Relaxed point defects in Ac5Si4 (P6/mmm)

Each is one defect in a periodic cell, named by the atoms that it adds and removes. Nearby atoms may have rearranged, and its site needn't be the most stable one. Unless it was free, the lattice is the bulk crystal's, which may come from another functional.

One interstitial N atom (Ac30NSi24, net moment 3.9 μB), relaxed in r2SCAN with the lattice free:
55
Lattice="5.8049 9.9667 0 5.7289 -9.9228 0 0 0 -14.3855" pbc="T T T"
Si 6.944 -7.823 -12.012
Ac 8.621 -4.955 -12.002
Si 5.76 -3.299 -11.953
Si 2.434 -0.012 -12.012
Ac 5.757 0.007 -12.002
Si 9.079 0.026 -12.012
Si 10.316 2.12 -11.976
Si 5.753 3.312 -11.953
Si 4.57 7.836 -12.012
Si 7.002 7.859 -11.976
Ac 8.659 4.99 -11.933
Ac 5.75 -5.867 -9.568
Ac 3.531 -2.024 -9.568
Ac 7.981 -2.017 -9.601
Ac 11.524 0.029 -9.608
Ac 3.533 2.03 -9.601
Ac 7.982 2.037 -9.568
Ac 5.763 5.88 -9.568
Si 6.939 -7.84 -7.193
Ac 8.621 -4.955 -7.193
Si 5.752 -3.304 -7.193
Si 2.416 -0.007 -7.193
Ac 5.757 0.007 -7.193
Si 9.097 0.021 -7.193
Si 10.32 2.114 -7.193
Si 5.762 3.317 -7.193
Ac 8.659 4.99 -7.193
Si 4.575 7.854 -7.193
Si 6.999 7.866 -7.193
Ac 5.75 -5.867 -4.817
Ac 3.531 -2.024 -4.817
Ac 7.981 -2.017 -4.784
Ac 11.524 0.029 -4.777
Ac 3.533 2.03 -4.784
Ac 7.982 2.037 -4.817
Ac 5.763 5.88 -4.817
Ac 8.659 4.99 -2.452
Si 6.944 -7.823 -2.373
Ac 8.621 -4.955 -2.383
Si 5.76 -3.299 -2.432
Si 2.434 -0.012 -2.373
Ac 5.757 0.007 -2.383
Si 9.079 0.026 -2.373
Si 10.316 2.12 -2.409
Si 5.753 3.312 -2.432
Si 4.57 7.836 -2.373
Si 7.002 7.859 -2.409
Ac 5.598 -5.821 0
Ac 3.495 -2.178 0
Ac 7.962 -2.028 0
Ac 11.524 0.029 0
Ac 3.552 2.041 0
Ac 8.019 2.191 0
N 8.659 4.99 0
Ac 5.915 5.835 0
